Relaxed structures: C2/c Cu6Sn5(001) on C2/c SrSiO3(11-1)

2 cells of Cu6Sn5(001) on 1 of SrSiO3(11-1), with [010] along [1-10]; the film is strained by +0.1% and −1.9% in the plane and +1.0% along its normal. The learned potential PET-MAD placed the film on the substrate, for up to three pairs of terminations. DFT then relaxed up to 6 Å on each side of the interface, with the rest of the substrate held and the rest of the film rigid, and the same atoms of each slab alone.

The interface (36 Cu, 72 O, 24 Si, 30 Sn and 24 Sr atoms), relaxed in r2SCAN+rVV10:
186
Lattice="7.1017 0 0 -0.0818 10.9422 0 0 0 51.2" pbc="T T F"
O 2.866 5.192 6.583
Si 3.394 6.341 7.511
O 3.139 7.919 7.484
O 5.063 6.262 7.75
Sr 1.751 3.675 8.058
Sr 5.389 8.805 8.111
O 0.516 9.973 8.348
O 6.81 4.489 8.718
Si 6.014 5.825 9.015
O 2.726 5.9 9.033
O 0.778 1.711 9.247
Si 0.359 0.181 9.402
O 6.703 7.186 9.516
O 5.786 0.215 9.635
Sr 1.844 8.245 9.701
Sr 5.508 2.799 10.033
O 5.002 5.372 10.27
O 4.089 9.213 10.292
O 3.049 3.68 10.35
Si 3.348 5.262 10.417
Si 4.751 10.546 10.869
O 0.933 10.626 10.864
O 4.061 0.874 11.431
O 2.963 6.241 11.601
Sr 1.945 1.974 11.783
Sr 5.394 7.397 11.911
O 6.55 2.956 12.135
O 5.778 10.067 12.088
Si 0.339 10.011 12.302
O 0.718 8.472 12.373
Si 6.874 4.065 13.232
O 6.49 5.61 13.161
O 0.755 0.148 13.437
O 1.429 4.017 13.453
Sr 1.819 6.657 13.658
Sr 5.349 1.146 13.757
O 4.256 7.715 14.047
O 3.203 2.249 14.169
Si 2.445 3.549 14.694
O 6.235 3.499 14.668
O 4.216 10.338 15.101
O 3.139 4.88 15.235
Si 3.869 8.786 15.16
O 2.214 8.689 15.353
Sr 1.861 0.386 15.63
Sr 5.371 5.857 15.63
O 1.425 3.025 15.908
O 0.5 6.833 16.026
Si 6.872 2.928 16.101
O 6.525 1.375 16.16
Si 1.194 8.165 16.567
O 4.506 8.214 16.593
O 0.436 9.464 17.092
O 6.485 3.998 17.213
Sr 5.392 10.568 17.504
Sr 1.82 5.056 17.602
O 2.966 0.623 17.824
O 2.211 7.697 17.808
Si 3.867 7.649 18.029
O 4.251 6.104 18.1
Si 3.306 1.722 18.93
O 2.921 3.267 18.859
O 4.207 8.748 19.135
O 4.962 1.674 19.15
Sr 5.352 4.315 19.356
Sr 1.699 9.745 19.454
O 0.688 5.372 19.745
O 6.655 10.849 19.866
O 2.666 1.157 20.365
Si 5.978 1.206 20.392
O 0.648 7.995 20.798
O 6.672 2.537 20.932
Si 0.301 6.443 20.857
O 5.747 6.346 21.05
Sr 1.802 3.514 21.328
Sr 5.312 8.985 21.328
O 4.958 0.682 21.606
O 4.033 4.491 21.724
Si 3.303 0.585 21.799
O 2.874 9.975 21.858
Si 4.727 5.822 22.264
O 0.937 5.872 22.291
O 3.969 7.122 22.79
O 2.916 1.656 22.911
Sr 1.823 8.225 23.202
Sr 5.353 2.713 23.3
O 5.744 5.354 23.506
O 6.417 9.223 23.521
Si 0.298 5.306 23.726
O 0.682 3.761 23.797
O 6.419 0.897 24.558
Si 6.741 10.307 24.653
O 0.634 6.416 24.827
O 1.294 10.254 24.889
Sr 1.769 1.954 25.016
Sr 5.212 7.395 25.181
O 4.194 3.135 25.294
O 3.074 8.509 25.61
Si 2.304 9.8 26.139
O 6.12 9.759 26.12
Si 3.804 4.135 26.459
O 2.147 4.01 26.586
O 4.103 5.704 26.571
O 3.056 0.194 26.7
Sr 1.668 6.603 26.972
Sr 5.302 1.145 27.057
O 0.387 2.138 27.244
O 1.302 9.26 27.366
O 6.382 7.634 27.592
Si 6.747 9.179 27.56
O 4.458 3.426 27.806
Si 1.074 3.485 27.76
O 0.299 4.813 28.143
O 6.4 10.234 28.717
O 2.097 2.906 28.923
Sr 5.486 5.881 29.027
Sr 1.711 0.428 29.053
Si 3.707 3.062 29.231
O 4.182 1.56 29.548
O 3.938 4.357 30.12
Cu 5.932 9.933 30.713
Sn 3.439 8.851 31.01
Cu 2.346 4.637 31.225
Sn -0.011 3.52 31.372
Sn 4.525 0.975 31.724
Cu 5.648 7.705 31.879
Sn 0.894 6.61 32.017
Cu 2.199 2.22 32.115
Cu 7.078 1.027 32.189
Cu 3.481 6.563 32.36
Cu 2.181 10.75 32.497
Cu 5.723 5.365 32.763
Sn 6.974 9.563 33.167
Sn 3.513 4.058 33.423
Cu 2.318 8.473 33.606
Cu 5.882 2.916 33.659
Sn 4.724 7.386 34.449
Sn 1.145 1.879 34.467
Cu 5.947 0.65 34.728
Cu 2.342 6.183 34.723
Sn -0.018 4.984 34.946
Sn 3.463 10.513 34.901
Cu 5.882 9.342 35.726
Cu 2.342 3.876 35.786
Sn 4.825 2.802 36.083
Sn 1.241 8.302 36.057
Cu 2.549 1.512 36.683
Cu 6.059 6.983 36.683
Sn 0.243 0.318 37.144
Cu 4.771 0.326 37.139
Cu 1.179 5.797 37.139
Sn 3.753 5.789 37.144
Cu 6.071 4.612 37.604
Cu 2.479 10.083 37.604
Sn 1.265 3.306 38.196
Sn 4.775 8.777 38.196
Cu 5.943 2.231 38.532
Cu 2.351 7.702 38.532
Sn 3.522 1.164 39.305
Sn 7.032 6.635 39.305
Cu 2.346 5.423 39.591
Cu 5.856 10.895 39.591
Sn 4.755 4.187 39.854
Sn 1.163 9.658 39.854
Cu 2.363 3.15 40.661
Cu 5.873 8.622 40.661
Sn 7.037 2.098 40.967
Sn 3.445 7.569 40.967
Cu 2.172 0.781 41.55
Cu 5.683 6.252 41.55
Sn 0.897 5.107 42.018
Cu 3.502 5.051 41.962
Cu 7.012 10.522 41.962
Sn 4.407 10.578 42.018
Cu 5.681 3.865 42.414
Cu 2.089 9.336 42.414
Sn 3.407 2.503 43.238
Sn 6.917 7.974 43.238
Cu 5.946 1.552 43.366
Cu 2.354 7.024 43.366
Sn 1.279 0.368 44.25
Cu 2.338 4.682 44.18
Sn 4.789 5.839 44.25
Cu 5.848 10.153 44.18
Sn 0.073 3.508 44.661
Sn 3.583 8.979 44.661

The strained slab of C2/c Cu6Sn5(001) alone (36 Cu and 30 Sn atoms), relaxed in r2SCAN+rVV10:
66
Lattice="7.1017 0 0 -0.0818 10.9422 0 0 0 26.88" pbc="T T F"
Sn 6.954 3.477 6.684
Cu 2.193 4.637 6.733
Sn 3.361 8.947 6.683
Cu 5.701 10.108 6.733
Cu 2.126 2.275 7.454
Cu 5.635 7.746 7.454
Sn 4.488 1.192 7.61
Sn 0.895 6.663 7.606
Cu 7.073 1.059 7.806
Cu 3.48 6.53 7.809
Cu 5.749 5.365 8.182
Cu 2.158 10.836 8.182
Sn 3.534 4.077 8.827
Sn -0.058 9.548 8.827
Cu 5.932 2.998 9.201
Cu 2.34 8.468 9.201
Sn 1.207 1.909 9.953
Sn 4.718 7.38 9.953
Cu 5.94 0.711 10.227
Cu 2.349 6.182 10.227
Sn -0.015 5.042 10.446
Sn 3.495 10.512 10.447
Cu 2.378 3.89 11.259
Cu 5.888 9.362 11.259
Sn 4.844 2.838 11.622
Sn 1.252 8.309 11.622
Cu 2.575 1.529 12.202
Cu 6.085 7 12.202
Sn 0.269 0.335 12.663
Cu 4.797 0.343 12.658
Cu 1.205 5.814 12.658
Sn 3.779 5.806 12.663
Cu 6.097 4.629 13.123
Cu 2.505 10.1 13.123
Sn 1.291 3.323 13.714
Sn 4.801 8.794 13.714
Cu 5.969 2.248 14.05
Cu 2.377 7.719 14.05
Sn 3.548 1.18 14.824
Sn -0.043 6.651 14.824
Cu 2.372 5.44 15.11
Cu 5.882 10.911 15.11
Sn 4.781 4.203 15.373
Sn 1.189 9.674 15.373
Cu 2.389 3.167 16.18
Cu 5.899 8.638 16.18
Sn 7.063 2.115 16.486
Sn 3.471 7.586 16.486
Cu 2.199 0.798 17.069
Cu 5.708 6.269 17.069
Sn 0.923 5.123 17.537
Cu 3.528 5.068 17.481
Cu -0.064 10.539 17.481
Sn 4.433 10.594 17.537
Cu 5.707 3.882 17.933
Cu 2.115 9.353 17.933
Sn 3.433 2.52 18.757
Sn 6.943 7.991 18.757
Cu 5.972 1.569 18.885
Cu 2.38 7.04 18.885
Cu 2.364 4.699 19.699
Cu 5.874 10.17 19.699
Sn 1.305 0.385 19.769
Sn 4.815 5.856 19.769
Sn 0.099 3.525 20.18
Sn 3.609 8.996 20.18

The interface (36 Cu, 72 O, 24 Si, 30 Sn and 24 Sr atoms), relaxed in r2SCAN+rVV10:
186
Lattice="7.1017 0 0 -0.0818 10.9422 0 0 0 51.2" pbc="T T F"
O 2.866 5.192 6.515
Si 3.394 6.341 7.443
O 3.139 7.919 7.416
O 5.063 6.262 7.682
Sr 1.751 3.675 7.99
Sr 5.389 8.805 8.043
O 0.516 9.973 8.28
O 6.81 4.489 8.65
Si 6.014 5.825 8.947
O 2.726 5.9 8.966
O 0.778 1.711 9.179
Si 0.359 0.181 9.334
O 6.703 7.186 9.448
O 5.786 0.215 9.568
Sr 1.844 8.245 9.633
Sr 5.508 2.799 9.965
O 5.002 5.372 10.202
O 4.089 9.213 10.224
O 3.049 3.68 10.282
Si 3.348 5.262 10.35
Si 4.751 10.546 10.801
O 0.933 10.626 10.796
O 4.061 0.874 11.363
O 2.963 6.241 11.533
Sr 1.945 1.974 11.716
Sr 5.394 7.397 11.843
O 5.778 10.067 12.021
O 6.55 2.956 12.067
Si 0.339 10.011 12.234
O 0.718 8.472 12.305
O 6.49 5.61 13.093
Si 6.874 4.065 13.164
O 0.755 0.148 13.369
O 1.429 4.017 13.385
Sr 1.819 6.657 13.591
Sr 5.349 1.146 13.689
O 4.256 7.715 13.979
O 3.203 2.249 14.101
Si 2.445 3.549 14.626
O 6.235 3.499 14.6
O 4.216 10.338 15.033
Si 3.869 8.786 15.092
O 3.139 4.88 15.167
O 2.214 8.689 15.285
Sr 1.861 0.386 15.562
Sr 5.371 5.857 15.562
O 1.425 3.025 15.84
Si 6.872 2.928 16.033
O 0.5 6.833 15.958
O 6.525 1.375 16.092
Si 1.194 8.165 16.499
O 4.506 8.214 16.525
O 0.436 9.464 17.024
O 6.485 3.998 17.146
Sr 5.392 10.568 17.436
Sr 1.82 5.056 17.535
O 2.211 7.697 17.74
O 2.966 0.623 17.756
O 4.251 6.104 18.032
Si 3.867 7.649 17.961
O 2.921 3.267 18.791
Si 3.306 1.722 18.862
O 4.962 1.674 19.082
O 4.207 8.748 19.067
Sr 5.352 4.315 19.288
Sr 1.699 9.745 19.387
O 0.688 5.372 19.677
O 6.655 10.849 19.799
O 2.666 1.157 20.297
Si 5.978 1.206 20.324
O 0.648 7.995 20.731
Si 0.301 6.443 20.789
O 6.672 2.537 20.864
O 5.747 6.346 20.982
Sr 1.802 3.514 21.26
Sr 5.312 8.985 21.26
O 4.958 0.682 21.538
Si 3.303 0.585 21.731
O 4.033 4.491 21.656
O 2.874 9.975 21.79
Si 4.727 5.822 22.196
O 0.937 5.872 22.223
O 3.969 7.122 22.722
O 2.916 1.656 22.843
Sr 1.823 8.225 23.134
Sr 5.353 2.713 23.232
O 5.744 5.354 23.438
O 6.417 9.223 23.453
O 0.682 3.761 23.73
Si 0.298 5.306 23.658
O 6.45 0.914 24.524
Si 6.743 10.309 24.582
O 0.631 6.417 24.754
O 1.292 10.241 24.802
Sr 1.803 1.947 24.978
Sr 5.2 7.395 25.086
O 4.206 3.118 25.25
O 3.034 8.459 25.532
Si 2.307 9.782 26.043
O 6.11 9.757 26.038
Si 3.808 4.136 26.397
O 3.116 0.161 26.533
O 4.065 5.715 26.459
O 2.162 3.951 26.57
Sr 1.654 6.604 26.898
Sr 5.327 1.145 27.008
O 1.286 9.295 27.292
O 6.395 7.59 27.459
Si 6.728 9.143 27.464
O 0.593 2.079 27.551
O 4.515 3.531 27.759
Si 1.172 3.545 27.856
O 0.266 4.826 28.046
O 6.309 10.129 28.653
Sr 5.435 5.821 28.874
Sr 1.718 0.332 29.023
O 3.904 1.393 29.099
O 2.283 3.505 29.116
Si 3.864 2.974 29.186
O 4.724 3.789 30.254
Cu 5.583 9.468 30.432
Cu 1.51 3.983 31.012
Sn 3.133 8.353 31.056
Sn 6.413 2.786 31.36
Sn 0.792 6.338 31.639
Sn 4.452 0.528 31.835
Cu 5.501 7.382 31.774
Cu 1.977 1.798 32.005
Cu 2.056 10.386 32.555
Cu 5.626 5.007 32.76
Sn 6.698 9.522 32.833
Sn 3.124 4 32.985
Cu 1.825 8.099 33.51
Cu 5.356 2.66 33.717
Sn 4.108 6.913 33.938
Cu 6.723 6.956 34.032
Cu 3.198 1.4 34.147
Sn 0.575 1.456 34.181
Cu 5.398 0.211 34.507
Cu 1.818 5.782 34.532
Sn 6.702 4.464 35.138
Sn 3.064 9.855 35.097
Cu 2.025 3.371 35.441
Cu 5.519 8.801 35.382
Sn 4.444 2.297 36.232
Sn 0.845 7.784 36.19
Cu 2.022 1.088 36.499
Cu 5.532 6.559 36.499
Sn 3.122 5.341 36.793
Sn 6.632 10.812 36.793
Cu 5.578 4.286 37.563
Cu 1.986 9.757 37.563
Sn 0.921 3.214 37.893
Sn 4.431 8.685 37.893
Cu 5.742 1.911 38.493
Cu 2.15 7.382 38.493
Cu 0.862 0.725 38.949
Cu 4.372 6.196 38.949
Sn 3.436 0.717 38.955
Sn 6.946 6.188 38.955
Cu 2.162 5.011 39.414
Cu 5.672 10.482 39.414
Sn 4.429 3.683 39.995
Sn 0.837 9.154 39.995
Cu 2.035 2.638 40.365
Cu 5.545 8.109 40.365
Sn 6.72 1.556 41.148
Sn 3.128 7.027 41.148
Cu 1.981 0.354 41.364
Cu 5.491 5.825 41.364
Sn 0.79 4.606 41.602
Sn 4.3 10.077 41.602
Cu 5.478 3.536 42.398
Cu 1.886 9.007 42.398
Sn 3.002 2.433 42.966
Sn 6.512 7.904 42.966
Cu 5.34 1.225 43.38
Cu 1.748 6.696 43.38
Cu 6.67 5.421 43.74
Cu 3.079 10.893 43.74
Sn 4.119 5.437 43.847
Sn 0.527 10.908 43.847
Cu 1.779 4.371 44.09
Cu 5.29 9.842 44.09
Sn 6.861 2.934 44.723
Sn 3.269 8.405 44.723

The strained slab of C2/c Cu6Sn5(001) alone (36 Cu and 30 Sn atoms), relaxed in r2SCAN+rVV10:
66
Lattice="7.1017 0 0 -0.0818 10.9422 0 0 0 26.88" pbc="T T F"
Cu 1.604 4.046 6.566
Cu 5.121 9.516 6.563
Sn 6.524 2.805 6.854
Sn 2.934 8.28 6.854
Sn 4.309 0.835 7.235
Sn 0.719 6.31 7.236
Cu 1.913 1.82 7.415
Cu 5.424 7.291 7.416
Cu 5.643 4.942 8.281
Cu 2.049 10.415 8.283
Sn 3.197 3.993 8.516
Sn 6.706 9.464 8.518
Cu 5.367 2.609 9.255
Cu 1.776 8.08 9.255
Sn 0.563 1.403 9.592
Sn 4.074 6.874 9.592
Cu 3.178 1.408 9.664
Cu 6.689 6.879 9.664
Cu 5.377 0.218 10.069
Cu 1.786 5.689 10.068
Sn 6.675 4.396 10.716
Sn 3.083 9.867 10.716
Cu 1.995 3.306 10.982
Cu 5.505 8.777 10.982
Sn 4.414 2.261 11.792
Sn 0.823 7.732 11.792
Cu 1.994 1.049 12.073
Cu 5.504 6.52 12.073
Sn 3.094 5.303 12.366
Sn 6.604 10.774 12.366
Cu 5.55 4.247 13.137
Cu 1.958 9.718 13.137
Sn 0.893 3.175 13.467
Sn 4.403 8.647 13.467
Cu 5.713 1.873 14.067
Cu 2.121 7.344 14.067
Cu 0.833 0.686 14.523
Sn 3.407 0.679 14.528
Sn 6.917 6.15 14.528
Cu 4.343 6.157 14.523
Cu 2.133 4.973 14.987
Cu 5.643 10.444 14.987
Sn 4.4 3.644 15.569
Sn 0.809 9.115 15.569
Cu 2.007 2.599 15.939
Cu 5.517 8.07 15.939
Sn 6.691 1.517 16.722
Sn 3.099 6.988 16.722
Cu 1.953 0.316 16.938
Cu 5.463 5.787 16.938
Sn 0.762 4.568 17.176
Sn 4.272 10.039 17.176
Cu 5.45 3.497 17.972
Cu 1.858 8.968 17.972
Sn 2.974 2.394 18.539
Sn 6.484 7.866 18.539
Cu 5.311 1.186 18.954
Cu 1.72 6.657 18.954
Cu 6.642 5.383 19.314
Cu 3.051 10.854 19.314
Sn 4.091 5.399 19.421
Sn 0.499 10.87 19.421
Cu 1.751 4.332 19.664
Cu 5.261 9.803 19.664
Sn 6.833 2.895 20.296
Sn 3.241 8.366 20.296

The interface (36 Cu, 72 O, 24 Si, 30 Sn and 24 Sr atoms), relaxed in r2SCAN+rVV10:
186
Lattice="7.1017 0 0 -0.0818 10.9422 0 0 0 51.84" pbc="T T F"
O 2.866 5.192 6.703
Si 3.394 6.341 7.631
O 3.139 7.919 7.604
O 5.063 6.262 7.87
Sr 1.751 3.675 8.178
Sr 5.389 8.805 8.23
O 0.516 9.973 8.468
O 6.81 4.489 8.838
Si 6.014 5.825 9.134
O 2.726 5.9 9.153
O 0.778 1.711 9.367
Si 0.359 0.181 9.521
O 6.703 7.186 9.635
O 5.786 0.215 9.755
Sr 1.844 8.245 9.82
Sr 5.508 2.799 10.153
O 5.002 5.372 10.39
O 4.089 9.213 10.412
O 3.049 3.68 10.47
Si 3.348 5.262 10.537
Si 4.751 10.546 10.989
O 0.933 10.626 10.984
O 4.061 0.874 11.551
O 2.963 6.241 11.72
Sr 1.945 1.974 11.903
Sr 5.394 7.397 12.031
O 5.778 10.067 12.208
O 6.55 2.956 12.255
Si 0.339 10.011 12.422
O 0.718 8.472 12.493
O 6.49 5.61 13.281
Si 6.874 4.065 13.352
O 0.755 0.148 13.557
O 1.429 4.017 13.572
Sr 1.819 6.657 13.778
Sr 5.349 1.146 13.877
O 4.256 7.715 14.167
O 3.203 2.249 14.289
Si 2.445 3.549 14.814
O 6.235 3.499 14.788
O 4.216 10.338 15.221
Si 3.869 8.786 15.279
O 3.139 4.88 15.354
O 2.214 8.689 15.472
Sr 1.861 0.386 15.75
Sr 5.371 5.857 15.75
O 1.425 3.025 16.028
O 0.5 6.833 16.146
Si 6.872 2.928 16.221
O 6.525 1.375 16.28
Si 1.194 8.165 16.686
O 4.506 8.214 16.713
O 0.436 9.464 17.212
O 6.485 3.998 17.333
Sr 5.392 10.568 17.624
Sr 1.82 5.056 17.722
O 2.966 0.623 17.944
O 2.211 7.697 17.928
Si 3.867 7.649 18.148
O 4.251 6.104 18.22
Si 3.306 1.722 19.05
O 2.921 3.267 18.978
O 4.962 1.674 19.27
O 4.207 8.748 19.254
Sr 5.352 4.315 19.476
Sr 1.699 9.745 19.574
O 0.688 5.372 19.865
O 6.655 10.849 19.986
O 2.666 1.157 20.485
Si 5.978 1.206 20.512
O 0.648 7.995 20.918
Si 0.301 6.443 20.977
O 6.672 2.537 21.052
O 5.747 6.346 21.17
Sr 1.802 3.514 21.448
Sr 5.312 8.985 21.448
O 4.958 0.682 21.726
O 4.033 4.491 21.843
Si 3.303 0.585 21.919
O 2.874 9.975 21.977
Si 4.727 5.822 22.384
O 0.937 5.872 22.41
O 3.969 7.122 22.909
O 2.916 1.656 23.031
Sr 1.823 8.225 23.321
Sr 5.353 2.713 23.42
O 5.744 5.354 23.626
O 6.417 9.223 23.641
Si 0.298 5.306 23.846
O 0.682 3.761 23.917
O 6.434 0.906 24.688
Si 6.745 10.307 24.761
O 0.631 6.409 24.955
O 1.3 10.259 25.006
Sr 1.771 1.963 25.157
Sr 5.199 7.38 25.316
O 4.216 3.144 25.483
O 3.073 8.498 25.724
O 6.102 9.708 26.175
Si 2.3 9.786 26.258
Si 3.797 4.106 26.674
O 3.046 0.18 26.833
O 2.14 3.994 26.791
O 4.116 5.674 26.804
Sr 1.623 6.595 27.123
Sr 5.308 1.135 27.159
O 0.425 2.117 27.452
O 1.298 9.222 27.471
Si 6.725 9.224 27.651
O 6.34 7.681 27.754
O 4.369 3.348 28.034
Si 1.058 3.494 27.967
O 0.212 4.8 28.244
O 6.395 10.386 28.671
Sr 1.614 0.465 29.111
Sr 5.464 5.9 29.119
O 2.014 3.014 29.238
Si 3.638 3.06 29.497
O 4.04 1.53 29.834
O 4.059 4.329 30.344
Sn 1.516 6.489 31.523
Sn 5.207 0.982 31.62
Sn 2.673 9.478 32.017
Sn 6.493 3.849 32.145
Cu 3.756 5.113 32.083
Cu 0.239 10.647 32.113
Sn 4.907 7.307 32.945
Cu 0.29 8.322 32.95
Sn 1.519 1.842 33.073
Cu 3.99 2.819 33.077
Cu 3.751 0.465 33.849
Cu 0.149 5.978 33.835
Sn 2.464 4.768 34.282
Cu 5.066 4.807 34.276
Cu 1.451 10.278 34.333
Sn 5.963 10.16 34.394
Cu 3.635 9.018 34.645
Cu 0.172 3.588 34.767
Sn 5.043 2.264 35.407
Sn 1.416 7.76 35.355
Cu 3.866 6.691 35.628
Cu 0.37 1.201 35.652
Sn 2.775 0.154 36.446
Sn 6.283 5.651 36.412
Cu 3.889 4.405 36.726
Cu 0.294 9.876 36.755
Sn 1.452 3.186 37.022
Sn 4.961 8.657 37.022
Cu 3.907 2.13 37.792
Cu 0.316 7.601 37.792
Sn 6.352 1.059 38.122
Sn 2.76 6.53 38.122
Cu 0.479 5.227 38.723
Cu 3.989 10.698 38.723
Cu 2.701 4.041 39.178
Sn 5.275 4.033 39.184
Sn 1.683 9.504 39.184
Cu 6.211 9.512 39.178
Cu 0.491 2.856 39.643
Cu 4.001 8.327 39.643
Sn 2.787 1.55 40.235
Sn 6.297 7.021 40.235
Cu 0.356 0.49 40.563
Cu 3.866 5.961 40.563
Sn 1.463 4.856 41.377
Sn 4.973 10.327 41.377
Cu 3.83 3.676 41.614
Cu 0.238 9.147 41.614
Sn 6.242 2.47 41.878
Sn 2.651 7.941 41.878
Cu 3.89 1.384 42.641
Cu 0.298 6.855 42.641
Sn 1.488 0.311 42.996
Sn 4.998 5.782 42.996
Cu 0.119 4.485 43.641
Cu 3.629 9.956 43.641
Cu 4.995 3.311 44.035
Cu 1.403 8.782 44.035
Sn 2.392 3.181 44.099
Sn 5.902 8.652 44.099
Cu 0.049 2.089 44.367
Cu 3.559 7.56 44.367
Cu 3.652 5.192 45.088
Cu 0.06 10.663 45.088
Sn 4.919 0.88 45.151
Sn 1.327 6.351 45.151

The strained slab of C2/c Cu6Sn5(001) alone (36 Cu and 30 Sn atoms), relaxed in r2SCAN+rVV10:
66
Lattice="7.1017 0 0 -0.0818 10.9422 0 0 0 26.88" pbc="T T F"
Sn 5.183 0.854 6.667
Sn 1.595 6.329 6.666
Sn 6.342 3.986 7.084
Sn 2.749 9.46 7.084
Cu 3.876 5.141 7.158
Cu 0.283 10.612 7.158
Sn 1.438 1.873 8.035
Cu 3.955 2.801 7.964
Sn 4.948 7.344 8.036
Cu 0.363 8.273 7.965
Cu 3.723 0.488 8.913
Cu 0.133 5.958 8.91
Sn 2.459 4.719 9.337
Sn 5.969 10.191 9.338
Cu 5.056 4.775 9.38
Cu 1.464 10.245 9.38
Cu 0.161 3.571 9.765
Cu 3.67 9.042 9.765
Sn 5.034 2.271 10.378
Sn 1.442 7.741 10.378
Cu 0.369 1.198 10.668
Cu 3.879 6.669 10.668
Sn 2.793 0.176 11.471
Sn 6.304 5.648 11.47
Cu 3.905 4.398 11.771
Cu 0.313 9.869 11.772
Sn 1.475 3.184 12.054
Sn 4.985 8.655 12.054
Cu 3.931 2.128 12.824
Cu 0.339 7.599 12.824
Sn 6.375 1.057 13.154
Sn 2.784 6.528 13.154
Cu 0.502 5.225 13.755
Cu 4.012 10.696 13.755
Cu 2.724 4.039 14.21
Sn 5.298 4.031 14.216
Sn 1.706 9.502 14.216
Cu 6.234 9.51 14.21
Cu 0.514 2.854 14.675
Cu 4.024 8.325 14.675
Sn 2.811 1.548 15.267
Sn 6.321 7.019 15.267
Cu 0.379 0.488 15.595
Cu 3.889 5.959 15.595
Sn 1.487 4.854 16.409
Sn 4.997 10.325 16.409
Cu 3.853 3.674 16.645
Cu 0.261 9.145 16.645
Sn 6.266 2.468 16.91
Sn 2.674 7.939 16.91
Cu 3.913 1.382 17.673
Cu 0.321 6.853 17.673
Sn 1.511 0.309 18.028
Sn 5.021 5.78 18.028
Cu 0.143 4.483 18.672
Cu 3.653 9.954 18.672
Sn 2.415 3.179 19.131
Cu 5.018 3.309 19.066
Sn 5.925 8.65 19.131
Cu 1.427 8.78 19.066
Cu 0.072 2.087 19.399
Cu 3.582 7.558 19.399
Cu 3.675 5.19 20.12
Cu 0.083 10.661 20.12
Sn 4.942 0.878 20.183
Sn 1.351 6.349 20.183
